Relaxed structures from a DFT study of the reaction SiH4(g) → SiH3* + H* (dissociative adsorption) at two neighbouring atoms of a step's edge (bare C and bare C) on otherwise H-covered 4H-SiC(0001) with bilayer steps

They can include metastable forms and reference structures, such as a clean host or a free molecule. Learned potentials proposed many of the starting structures, and made any amorphous part.

A slab (C80H66Si81, net moment 2 μB), relaxed in r2SCAN+rVV10 with the first 96 atoms held:
227
Lattice="12.2996 0 0 0 21.3035 0 0 0 22.5" pbc="T T F"
H 0 1.775 6
H 3.075 1.775 6
H 6.15 1.775 6
H 9.225 1.775 6
H 1.537 4.438 6
H 4.612 4.438 6
H 7.687 4.438 6
H 10.762 4.438 6
H 0 7.101 6
H 3.075 7.101 6
H 6.15 7.101 6
H 9.225 7.101 6
H 1.537 9.764 6
H 4.612 9.764 6
H 7.687 9.764 6
H 10.762 9.764 6
H 0 12.427 6
H 3.075 12.427 6
H 6.15 12.427 6
H 9.225 12.427 6
H 1.537 15.09 6
H 4.612 15.09 6
H 7.687 15.09 6
H 10.762 15.09 6
H 0 17.753 6
H 3.075 17.753 6
H 6.15 17.753 6
H 9.225 17.753 6
H 1.537 20.416 6
H 4.612 20.416 6
H 7.687 20.416 6
H 10.762 20.416 6
C 0 1.775 7.08
C 3.075 1.775 7.08
C 6.15 1.775 7.08
C 9.225 1.775 7.08
C 1.537 4.438 7.08
C 4.612 4.438 7.08
C 7.687 4.438 7.08
C 10.762 4.438 7.08
C 0 7.101 7.08
C 3.075 7.101 7.08
C 6.15 7.101 7.08
C 9.225 7.101 7.08
C 1.537 9.764 7.08
C 4.612 9.764 7.08
C 7.687 9.764 7.08
C 10.762 9.764 7.08
C 0 12.427 7.08
C 3.075 12.427 7.08
C 6.15 12.427 7.08
C 9.225 12.427 7.08
C 1.537 15.09 7.08
C 4.612 15.09 7.08
C 7.687 15.09 7.08
C 10.762 15.09 7.08
C 0 17.753 7.08
C 3.075 17.753 7.08
C 6.15 17.753 7.08
C 9.225 17.753 7.08
C 1.537 20.416 7.08
C 4.612 20.416 7.08
C 7.687 20.416 7.08
C 10.762 20.416 7.08
Si 0 0 7.707
Si 3.075 0 7.707
Si 6.15 0 7.707
Si 9.225 0 7.707
Si 1.537 2.663 7.707
Si 4.612 2.663 7.707
Si 7.687 2.663 7.707
Si 10.762 2.663 7.707
Si 0 5.326 7.707
Si 3.075 5.326 7.707
Si 6.15 5.326 7.707
Si 9.225 5.326 7.707
Si 1.537 7.989 7.707
Si 4.612 7.989 7.707
Si 7.687 7.989 7.707
Si 10.762 7.989 7.707
Si 0 10.652 7.707
Si 3.075 10.652 7.707
Si 6.15 10.652 7.707
Si 9.225 10.652 7.707
Si 1.537 13.315 7.707
Si 4.612 13.315 7.707
Si 7.687 13.315 7.707
Si 10.762 13.315 7.707
Si 0 15.978 7.707
Si 3.075 15.978 7.707
Si 6.15 15.978 7.707
Si 9.225 15.978 7.707
Si 1.537 18.641 7.707
Si 4.612 18.641 7.707
Si 7.687 18.641 7.707
Si 10.762 18.641 7.707
C 0 0.006 9.546
C 3.075 0.007 9.546
C 6.15 0.007 9.546
C 9.225 0.007 9.546
C 1.537 2.649 9.578
C 10.762 2.65 9.578
C 4.612 2.651 9.579
C 7.687 2.651 9.579
C 0 5.297 9.601
C 3.074 5.298 9.602
C 6.15 5.299 9.604
C 9.225 5.298 9.603
C 1.537 7.969 9.603
C 4.612 7.964 9.6
C 7.687 7.963 9.6
C 10.762 7.969 9.604
C 0 10.645 9.609
C 3.073 10.646 9.606
C 6.149 10.647 9.604
C 9.226 10.646 9.606
C 1.538 13.32 9.596
C 4.614 13.32 9.597
C 7.687 13.32 9.596
C 10.762 13.32 9.597
C 0 15.994 9.6
C 3.075 15.994 9.6
C 6.15 15.994 9.6
C 9.225 15.995 9.6
C 1.538 18.677 9.649
C 4.613 18.677 9.65
C 7.687 18.677 9.649
C 10.762 18.677 9.649
Si 0 1.756 10.172
Si 3.075 1.757 10.172
Si 6.15 1.757 10.172
Si 9.225 1.757 10.172
Si 1.537 4.4 10.23
Si 4.612 4.402 10.232
Si 7.687 4.402 10.232
Si 10.762 4.401 10.231
Si 0 7.066 10.235
Si 3.073 7.067 10.237
Si 6.149 7.069 10.241
Si 9.226 7.068 10.238
Si 1.537 9.745 10.244
Si 10.762 9.746 10.244
Si 4.612 9.755 10.233
Si 7.687 9.754 10.231
Si 0.001 12.43 10.207
Si 3.076 12.428 10.211
Si 6.151 12.427 10.214
Si 9.223 12.428 10.211
Si 1.538 15.1 10.214
Si 4.613 15.099 10.215
Si 7.687 15.1 10.215
Si 10.762 15.1 10.214
Si 0 17.771 10.245
Si 3.075 17.771 10.245
Si 6.15 17.771 10.245
Si 9.225 17.771 10.245
Si 1.538 20.496 10.257
Si 4.613 20.497 10.257
Si 7.687 20.497 10.257
Si 10.762 20.496 10.257
H 6.157 12.437 11.703
H 9.219 12.45 11.703
H 0.002 12.463 11.699
H 3.079 12.45 11.701
H 1.538 15.092 11.705
H 4.612 15.092 11.706
H 7.687 15.093 11.705
H 10.762 15.094 11.705
H 0 17.736 11.736
H 3.075 17.736 11.736
H 6.15 17.736 11.736
H 9.225 17.736 11.736
C 0 1.586 12.048
C 3.075 1.587 12.048
C 6.15 1.589 12.048
C 9.225 1.587 12.048
C 1.536 4.292 12.118
C 4.611 4.294 12.119
C 7.688 4.295 12.12
C 10.763 4.292 12.118
C 0 6.993 12.122
C 3.067 6.988 12.126
C 6.149 6.985 12.134
C 9.232 6.989 12.128
C 4.606 9.508 12.066
C 7.691 9.506 12.062
C 1.531 9.642 12.119
C 10.767 9.643 12.12
Si 1.538 0.518 12.347
Si 4.613 0.52 12.347
Si 7.687 0.52 12.347
Si 10.762 0.518 12.347
H 1.527 10.657 12.54
H 10.773 10.658 12.542
Si 0 3.36 12.72
Si 3.074 3.362 12.72
Si 6.15 3.365 12.721
Si 9.226 3.362 12.72
Si 1.531 6.082 12.738
Si 4.605 6.085 12.743
Si 7.693 6.086 12.743
Si 10.768 6.082 12.739
Si -0.001 8.771 12.751
Si 3.058 8.779 12.762
Si 6.149 8.793 12.773
Si 9.238 8.781 12.761
H 1.538 21.201 13.698
H 4.613 21.203 13.699
H 7.687 21.203 13.699
H 10.762 21.201 13.698
H 5.125 12.325 13.867
H 0 3.348 14.21
H 3.073 3.35 14.21
H 9.226 3.35 14.211
H 6.15 3.352 14.211
H 1.529 6.089 14.229
H 4.601 6.088 14.234
H 7.696 6.091 14.235
H 10.771 6.088 14.23
H 0 8.771 14.242
H 9.221 8.789 14.25
H 3.071 8.774 14.251
H 6.151 8.802 14.261
H 2.839 11.67 14.313
Si 4.133 12.05 14.932
H 4.611 10.937 15.784
H 3.934 13.265 15.756

A slab (C80H66Si81, net moment 2 μB), relaxed in r2SCAN+rVV10 with the first 96 atoms held:
227
Lattice="12.2996 0 0 0 21.3035 0 0 0 22.5" pbc="T T F"
H 0 1.775 6
H 3.075 1.775 6
H 6.15 1.775 6
H 9.225 1.775 6
H 1.537 4.438 6
H 4.612 4.438 6
H 7.687 4.438 6
H 10.762 4.438 6
H 0 7.101 6
H 3.075 7.101 6
H 6.15 7.101 6
H 9.225 7.101 6
H 1.537 9.764 6
H 4.612 9.764 6
H 7.687 9.764 6
H 10.762 9.764 6
H 0 12.427 6
H 3.075 12.427 6
H 6.15 12.427 6
H 9.225 12.427 6
H 1.537 15.09 6
H 4.612 15.09 6
H 7.687 15.09 6
H 10.762 15.09 6
H 0 17.753 6
H 3.075 17.753 6
H 6.15 17.753 6
H 9.225 17.753 6
H 1.537 20.416 6
H 4.612 20.416 6
H 7.687 20.416 6
H 10.762 20.416 6
C 0 1.775 7.08
C 3.075 1.775 7.08
C 6.15 1.775 7.08
C 9.225 1.775 7.08
C 1.537 4.438 7.08
C 4.612 4.438 7.08
C 7.687 4.438 7.08
C 10.762 4.438 7.08
C 0 7.101 7.08
C 3.075 7.101 7.08
C 6.15 7.101 7.08
C 9.225 7.101 7.08
C 1.537 9.764 7.08
C 4.612 9.764 7.08
C 7.687 9.764 7.08
C 10.762 9.764 7.08
C 0 12.427 7.08
C 3.075 12.427 7.08
C 6.15 12.427 7.08
C 9.225 12.427 7.08
C 1.537 15.09 7.08
C 4.612 15.09 7.08
C 7.687 15.09 7.08
C 10.762 15.09 7.08
C 0 17.753 7.08
C 3.075 17.753 7.08
C 6.15 17.753 7.08
C 9.225 17.753 7.08
C 1.537 20.416 7.08
C 4.612 20.416 7.08
C 7.687 20.416 7.08
C 10.762 20.416 7.08
Si 0 0 7.707
Si 3.075 0 7.707
Si 6.15 0 7.707
Si 9.225 0 7.707
Si 1.537 2.663 7.707
Si 4.612 2.663 7.707
Si 7.687 2.663 7.707
Si 10.762 2.663 7.707
Si 0 5.326 7.707
Si 3.075 5.326 7.707
Si 6.15 5.326 7.707
Si 9.225 5.326 7.707
Si 1.537 7.989 7.707
Si 4.612 7.989 7.707
Si 7.687 7.989 7.707
Si 10.762 7.989 7.707
Si 0 10.652 7.707
Si 3.075 10.652 7.707
Si 6.15 10.652 7.707
Si 9.225 10.652 7.707
Si 1.537 13.315 7.707
Si 4.612 13.315 7.707
Si 7.687 13.315 7.707
Si 10.762 13.315 7.707
Si 0 15.978 7.707
Si 3.075 15.978 7.707
Si 6.15 15.978 7.707
Si 9.225 15.978 7.707
Si 1.537 18.641 7.707
Si 4.612 18.641 7.707
Si 7.687 18.641 7.707
Si 10.762 18.641 7.707
C 0 0.006 9.546
C 3.075 0.007 9.546
C 6.15 0.007 9.546
C 9.225 0.006 9.546
C 1.537 2.65 9.578
C 10.762 2.65 9.578
C 4.612 2.651 9.579
C 7.687 2.65 9.579
C 0 5.298 9.602
C 3.074 5.298 9.603
C 6.15 5.298 9.604
C 9.225 5.298 9.603
C 1.538 7.969 9.604
C 4.612 7.963 9.599
C 7.687 7.963 9.599
C 10.762 7.97 9.604
C 0 10.645 9.609
C 3.073 10.646 9.606
C 6.15 10.647 9.603
C 9.227 10.646 9.606
C 1.539 13.32 9.597
C 4.613 13.32 9.596
C 7.687 13.32 9.597
C 10.761 13.32 9.596
C 0 15.994 9.6
C 3.075 15.994 9.6
C 6.15 15.994 9.6
C 9.224 15.994 9.6
C 1.538 18.676 9.649
C 4.613 18.677 9.65
C 7.687 18.677 9.65
C 10.762 18.676 9.649
Si 0 1.756 10.172
Si 3.075 1.757 10.172
Si 6.15 1.757 10.172
Si 9.225 1.757 10.172
Si 1.537 4.401 10.231
Si 4.612 4.402 10.232
Si 7.688 4.402 10.232
Si 10.763 4.401 10.231
Si 0 7.067 10.235
Si 3.074 7.068 10.238
Si 6.15 7.068 10.241
Si 9.226 7.068 10.238
Si 1.537 9.746 10.245
Si 10.762 9.746 10.245
Si 4.612 9.754 10.23
Si 7.688 9.753 10.231
Si 0 12.43 10.207
Si 3.077 12.428 10.212
Si 6.15 12.427 10.211
Si 9.223 12.428 10.212
Si 1.538 15.1 10.214
Si 4.613 15.1 10.216
Si 7.687 15.1 10.215
Si 10.762 15.1 10.214
Si 0 17.771 10.244
Si 3.075 17.771 10.245
Si 6.15 17.771 10.245
Si 9.225 17.771 10.245
Si 1.538 20.496 10.257
Si 4.613 20.497 10.257
Si 7.687 20.497 10.257
Si 10.762 20.496 10.257
H 3.082 12.449 11.704
H 6.149 12.439 11.701
H 9.219 12.449 11.704
H 0 12.463 11.699
H 1.537 15.094 11.705
H 4.613 15.092 11.706
H 7.687 15.093 11.706
H 10.762 15.094 11.705
H 0 17.736 11.736
H 3.075 17.736 11.736
H 6.15 17.736 11.737
H 9.225 17.736 11.736
C 0 1.585 12.048
C 3.075 1.587 12.048
C 6.15 1.589 12.048
C 9.225 1.587 12.048
C 1.536 4.292 12.118
C 4.611 4.294 12.12
C 7.689 4.294 12.12
C 10.764 4.292 12.118
C 0 6.993 12.122
C 3.068 6.989 12.129
C 6.15 6.984 12.133
C 9.233 6.989 12.128
C 4.608 9.504 12.059
C 7.692 9.504 12.06
C 1.533 9.643 12.121
C 10.768 9.643 12.121
Si 1.538 0.518 12.347
Si 4.613 0.52 12.347
Si 7.687 0.52 12.347
Si 10.762 0.518 12.347
H 1.528 10.658 12.542
H 10.773 10.658 12.542
Si 0 3.36 12.72
Si 3.074 3.362 12.72
Si 6.15 3.365 12.721
Si 9.226 3.362 12.72
Si 1.532 6.082 12.739
Si 4.606 6.085 12.743
Si 7.694 6.086 12.743
Si 10.768 6.082 12.739
Si 0 8.771 12.751
Si 3.062 8.781 12.761
Si 6.15 8.791 12.769
Si 9.238 8.781 12.761
H 1.538 21.201 13.698
H 4.613 21.203 13.699
H 7.687 21.203 13.699
H 10.762 21.201 13.698
H 7.342 11.658 14.043
H 4.928 11.685 14.117
H 0 3.348 14.21
H 3.073 3.35 14.211
H 9.227 3.35 14.211
H 6.15 3.352 14.211
H 1.528 6.088 14.23
H 4.604 6.09 14.234
H 7.697 6.09 14.235
H 10.772 6.088 14.23
H 0.001 8.771 14.242
H 3.081 8.79 14.25
H 6.149 8.803 14.258
H 9.221 8.79 14.25
H 6.164 13.765 14.266
Si 6.159 12.33 14.638
H 6.203 12.189 16.112

A slab (C80H66Si81), relaxed in r2SCAN+rVV10 with the first 96 atoms held:
227
Lattice="12.2996 0 0 0 21.3035 0 0 0 22.5" pbc="T T F"
H 0 1.775 6
H 3.075 1.775 6
H 6.15 1.775 6
H 9.225 1.775 6
H 1.537 4.438 6
H 4.612 4.438 6
H 7.687 4.438 6
H 10.762 4.438 6
H 0 7.101 6
H 3.075 7.101 6
H 6.15 7.101 6
H 9.225 7.101 6
H 1.537 9.764 6
H 4.612 9.764 6
H 7.687 9.764 6
H 10.762 9.764 6
H 0 12.427 6
H 3.075 12.427 6
H 6.15 12.427 6
H 9.225 12.427 6
H 1.537 15.09 6
H 4.612 15.09 6
H 7.687 15.09 6
H 10.762 15.09 6
H 0 17.753 6
H 3.075 17.753 6
H 6.15 17.753 6
H 9.225 17.753 6
H 1.537 20.416 6
H 4.612 20.416 6
H 7.687 20.416 6
H 10.762 20.416 6
C 0 1.775 7.08
C 3.075 1.775 7.08
C 6.15 1.775 7.08
C 9.225 1.775 7.08
C 1.537 4.438 7.08
C 4.612 4.438 7.08
C 7.687 4.438 7.08
C 10.762 4.438 7.08
C 0 7.101 7.08
C 3.075 7.101 7.08
C 6.15 7.101 7.08
C 9.225 7.101 7.08
C 1.537 9.764 7.08
C 4.612 9.764 7.08
C 7.687 9.764 7.08
C 10.762 9.764 7.08
C 0 12.427 7.08
C 3.075 12.427 7.08
C 6.15 12.427 7.08
C 9.225 12.427 7.08
C 1.537 15.09 7.08
C 4.612 15.09 7.08
C 7.687 15.09 7.08
C 10.762 15.09 7.08
C 0 17.753 7.08
C 3.075 17.753 7.08
C 6.15 17.753 7.08
C 9.225 17.753 7.08
C 1.537 20.416 7.08
C 4.612 20.416 7.08
C 7.687 20.416 7.08
C 10.762 20.416 7.08
Si 0 0 7.707
Si 3.075 0 7.707
Si 6.15 0 7.707
Si 9.225 0 7.707
Si 1.537 2.663 7.707
Si 4.612 2.663 7.707
Si 7.687 2.663 7.707
Si 10.762 2.663 7.707
Si 0 5.326 7.707
Si 3.075 5.326 7.707
Si 6.15 5.326 7.707
Si 9.225 5.326 7.707
Si 1.537 7.989 7.707
Si 4.612 7.989 7.707
Si 7.687 7.989 7.707
Si 10.762 7.989 7.707
Si 0 10.652 7.707
Si 3.075 10.652 7.707
Si 6.15 10.652 7.707
Si 9.225 10.652 7.707
Si 1.537 13.315 7.707
Si 4.612 13.315 7.707
Si 7.687 13.315 7.707
Si 10.762 13.315 7.707
Si 0 15.978 7.707
Si 3.075 15.978 7.707
Si 6.15 15.978 7.707
Si 9.225 15.978 7.707
Si 1.537 18.641 7.707
Si 4.612 18.641 7.707
Si 7.687 18.641 7.707
Si 10.762 18.641 7.707
C 0.001 0.006 9.546
C 3.075 0.005 9.546
C 6.15 0.005 9.546
C 9.225 0.006 9.546
C 1.538 2.649 9.578
C 4.613 2.648 9.578
C 7.687 2.649 9.578
C 10.763 2.648 9.578
C 0.001 5.296 9.601
C 3.077 5.297 9.597
C 6.149 5.297 9.598
C 9.226 5.295 9.6
C 1.538 7.968 9.602
C 4.614 7.989 9.621
C 7.689 7.966 9.6
C 10.763 7.967 9.603
C 0.002 10.643 9.611
C 3.075 10.646 9.615
C 6.153 10.645 9.615
C 9.225 10.643 9.61
C 1.525 13.328 9.577
C 4.61 13.316 9.608
C 7.694 13.325 9.584
C 10.761 13.32 9.595
C 3.075 15.993 9.6
C 6.149 15.993 9.6
C 9.225 15.996 9.6
C 12.298 15.996 9.6
C 1.537 18.676 9.649
C 4.612 18.676 9.649
C 7.687 18.676 9.649
C 10.762 18.677 9.649
Si 0.001 1.756 10.172
Si 3.075 1.755 10.172
Si 6.15 1.755 10.172
Si 9.225 1.756 10.172
Si 1.539 4.401 10.228
Si 4.613 4.399 10.227
Si 7.687 4.4 10.228
Si 10.763 4.399 10.23
Si 0.001 7.065 10.233
Si 3.078 7.067 10.229
Si 6.149 7.067 10.229
Si 9.226 7.064 10.233
Si 1.54 9.742 10.248
Si 7.689 9.739 10.245
Si 10.764 9.743 10.245
Si -0.001 12.43 10.203
Si 3.048 12.434 10.192
Si 6.167 12.431 10.197
Si 9.224 12.429 10.204
Si 1.535 15.1 10.209
Si 4.612 15.1 10.219
Si 7.688 15.101 10.211
Si 10.762 15.101 10.214
Si -0.001 17.772 10.245
Si 3.075 17.771 10.245
Si 6.15 17.771 10.245
Si 9.225 17.772 10.245
Si 4.615 9.777 10.294
Si 1.538 20.495 10.257
Si 4.613 20.495 10.257
Si 7.687 20.495 10.257
Si 10.762 20.496 10.257
H 0.01 12.469 11.694
H 2.931 12.478 11.665
H 6.254 12.467 11.678
H 9.216 12.466 11.696
H 1.536 15.08 11.7
H 4.612 15.1 11.709
H 7.687 15.084 11.702
H 10.762 15.093 11.704
H 0 17.736 11.736
H 3.074 17.735 11.736
H 6.15 17.735 11.736
H 9.224 17.736 11.736
C 0.001 1.586 12.048
C 3.075 1.585 12.047
C 6.151 1.585 12.047
C 9.226 1.586 12.048
C 1.539 4.291 12.115
C 4.614 4.288 12.114
C 7.689 4.29 12.115
C 10.764 4.291 12.116
C 0.003 6.989 12.121
C 3.079 6.982 12.106
C 6.151 6.979 12.11
C 9.228 6.986 12.12
C 1.547 9.626 12.125
C 7.689 9.619 12.118
C 10.766 9.632 12.12
C 4.619 9.702 12.211
Si 1.538 0.517 12.346
Si 4.613 0.517 12.347
Si 7.688 0.517 12.347
Si 10.763 0.518 12.346
H 7.692 10.631 12.543
H 10.763 10.646 12.546
H 1.548 10.64 12.551
Si 0.002 3.361 12.718
Si 3.076 3.36 12.718
Si 6.151 3.36 12.718
Si 9.226 3.361 12.718
Si 1.541 6.082 12.73
Si 4.614 6.078 12.726
Si 7.69 6.08 12.731
Si 10.765 6.081 12.734
Si 3.078 8.745 12.759
Si 6.159 8.741 12.755
Si 0.003 8.765 12.753
Si 9.23 8.761 12.75
H 4.462 12.533 12.95
Si 4.699 11.166 13.437
H 1.538 21.199 13.697
H 4.613 21.2 13.698
H 7.688 21.2 13.698
H 10.763 21.199 13.697
H 6.038 11.183 14.083
H 3.077 3.35 14.208
H 0.003 3.35 14.208
H 6.151 3.35 14.208
H 9.225 3.35 14.209
H 1.549 6.094 14.221
H 4.612 6.096 14.218
H 7.684 6.092 14.222
H 10.765 6.089 14.225
H 3.05 8.661 14.243
H 6.174 8.683 14.244
H 0 8.768 14.243
H 9.229 8.767 14.24
H 3.694 10.913 14.502

A slab (C80H66Si81, net moment 2 μB), relaxed in r2SCAN+rVV10 with the first 96 atoms held:
227
Lattice="12.2996 0 0 0 21.3035 0 0 0 22.5" pbc="T T F"
H 0 1.775 6
H 3.075 1.775 6
H 6.15 1.775 6
H 9.225 1.775 6
H 1.537 4.438 6
H 4.612 4.438 6
H 7.687 4.438 6
H 10.762 4.438 6
H 0 7.101 6
H 3.075 7.101 6
H 6.15 7.101 6
H 9.225 7.101 6
H 1.537 9.764 6
H 4.612 9.764 6
H 7.687 9.764 6
H 10.762 9.764 6
H 0 12.427 6
H 3.075 12.427 6
H 6.15 12.427 6
H 9.225 12.427 6
H 1.537 15.09 6
H 4.612 15.09 6
H 7.687 15.09 6
H 10.762 15.09 6
H 0 17.753 6
H 3.075 17.753 6
H 6.15 17.753 6
H 9.225 17.753 6
H 1.537 20.416 6
H 4.612 20.416 6
H 7.687 20.416 6
H 10.762 20.416 6
C 0 1.775 7.08
C 3.075 1.775 7.08
C 6.15 1.775 7.08
C 9.225 1.775 7.08
C 1.537 4.438 7.08
C 4.612 4.438 7.08
C 7.687 4.438 7.08
C 10.762 4.438 7.08
C 0 7.101 7.08
C 3.075 7.101 7.08
C 6.15 7.101 7.08
C 9.225 7.101 7.08
C 1.537 9.764 7.08
C 4.612 9.764 7.08
C 7.687 9.764 7.08
C 10.762 9.764 7.08
C 0 12.427 7.08
C 3.075 12.427 7.08
C 6.15 12.427 7.08
C 9.225 12.427 7.08
C 1.537 15.09 7.08
C 4.612 15.09 7.08
C 7.687 15.09 7.08
C 10.762 15.09 7.08
C 0 17.753 7.08
C 3.075 17.753 7.08
C 6.15 17.753 7.08
C 9.225 17.753 7.08
C 1.537 20.416 7.08
C 4.612 20.416 7.08
C 7.687 20.416 7.08
C 10.762 20.416 7.08
Si 0 0 7.707
Si 3.075 0 7.707
Si 6.15 0 7.707
Si 9.225 0 7.707
Si 1.537 2.663 7.707
Si 4.612 2.663 7.707
Si 7.687 2.663 7.707
Si 10.762 2.663 7.707
Si 0 5.326 7.707
Si 3.075 5.326 7.707
Si 6.15 5.326 7.707
Si 9.225 5.326 7.707
Si 1.537 7.989 7.707
Si 4.612 7.989 7.707
Si 7.687 7.989 7.707
Si 10.762 7.989 7.707
Si 0 10.652 7.707
Si 3.075 10.652 7.707
Si 6.15 10.652 7.707
Si 9.225 10.652 7.707
Si 1.537 13.315 7.707
Si 4.612 13.315 7.707
Si 7.687 13.315 7.707
Si 10.762 13.315 7.707
Si 0 15.978 7.707
Si 3.075 15.978 7.707
Si 6.15 15.978 7.707
Si 9.225 15.978 7.707
Si 1.537 18.641 7.707
Si 4.612 18.641 7.707
Si 7.687 18.641 7.707
Si 10.762 18.641 7.707
C 0 0.006 9.546
C 3.075 0.007 9.546
C 6.15 0.007 9.546
C 9.225 0.007 9.546
C 1.537 2.65 9.578
C 10.762 2.65 9.578
C 4.612 2.651 9.579
C 7.687 2.651 9.579
C 0 5.297 9.601
C 3.074 5.298 9.602
C 6.15 5.299 9.604
C 9.225 5.298 9.603
C 1.537 7.969 9.603
C 4.612 7.964 9.6
C 7.687 7.963 9.6
C 10.762 7.969 9.604
C 0 10.645 9.609
C 3.073 10.646 9.607
C 6.149 10.647 9.604
C 9.226 10.646 9.606
C 1.539 13.32 9.596
C 4.614 13.32 9.597
C 7.687 13.32 9.596
C 10.762 13.32 9.597
C 0 15.994 9.6
C 3.075 15.994 9.6
C 6.15 15.994 9.6
C 9.225 15.994 9.6
C 1.538 18.677 9.649
C 4.613 18.677 9.65
C 7.687 18.677 9.649
C 10.762 18.677 9.649
Si 0 1.756 10.172
Si 3.075 1.757 10.172
Si 6.15 1.757 10.172
Si 9.225 1.757 10.172
Si 1.537 4.4 10.23
Si 4.612 4.402 10.232
Si 7.687 4.402 10.232
Si 10.762 4.401 10.231
Si 0 7.066 10.235
Si 3.073 7.067 10.237
Si 6.149 7.069 10.242
Si 9.226 7.068 10.238
Si 1.537 9.745 10.244
Si 10.762 9.745 10.244
Si 4.612 9.755 10.233
Si 7.687 9.754 10.231
Si 0.001 12.429 10.207
Si 3.077 12.428 10.211
Si 6.151 12.428 10.214
Si 9.223 12.428 10.211
Si 1.538 15.1 10.214
Si 4.613 15.099 10.215
Si 7.687 15.1 10.215
Si 10.762 15.1 10.214
Si 0 17.771 10.245
Si 3.075 17.771 10.245
Si 6.15 17.771 10.245
Si 9.225 17.771 10.245
Si 1.538 20.496 10.257
Si 4.613 20.497 10.257
Si 7.687 20.497 10.257
Si 10.762 20.496 10.257
H 6.157 12.439 11.703
H 9.219 12.449 11.703
H 0.002 12.463 11.699
H 3.08 12.451 11.702
H 1.538 15.092 11.705
H 4.612 15.093 11.706
H 7.687 15.093 11.705
H 10.762 15.094 11.705
H 0 17.736 11.736
H 3.075 17.736 11.736
H 6.15 17.736 11.736
H 9.225 17.736 11.736
C 0 1.586 12.048
C 3.075 1.587 12.048
C 6.15 1.589 12.048
C 9.225 1.587 12.048
C 1.536 4.291 12.118
C 4.611 4.295 12.119
C 7.688 4.295 12.12
C 10.763 4.292 12.118
C 0 6.992 12.122
C 3.067 6.988 12.126
C 6.149 6.985 12.134
C 9.232 6.989 12.128
C 4.606 9.508 12.066
C 7.691 9.506 12.062
C 1.531 9.641 12.119
C 10.767 9.643 12.121
Si 1.538 0.518 12.347
Si 4.613 0.52 12.347
Si 7.687 0.52 12.347
Si 10.762 0.518 12.347
H 1.527 10.656 12.541
H 10.773 10.658 12.542
Si 0 3.36 12.72
Si 3.074 3.362 12.72
Si 6.15 3.365 12.721
Si 9.226 3.362 12.721
Si 1.531 6.081 12.738
Si 4.605 6.085 12.743
Si 7.693 6.086 12.744
Si 10.768 6.082 12.739
Si -0.001 8.77 12.751
Si 3.058 8.778 12.761
Si 6.149 8.794 12.773
Si 9.238 8.78 12.761
H 1.538 21.201 13.698
H 4.613 21.203 13.699
H 7.687 21.203 13.699
H 10.762 21.201 13.698
H 5.175 12.125 13.895
H 0 3.348 14.21
H 9.226 3.35 14.211
H 3.073 3.35 14.21
H 6.15 3.352 14.211
H 1.529 6.089 14.23
H 4.601 6.088 14.234
H 7.697 6.09 14.235
H 10.771 6.088 14.23
H 0 8.771 14.242
H 9.221 8.788 14.25
H 3.072 8.774 14.25
H 6.15 8.803 14.261
H 2.842 11.658 14.337
Si 4.146 12.004 14.954
H 4.012 13.294 15.671
H 4.534 10.938 15.907
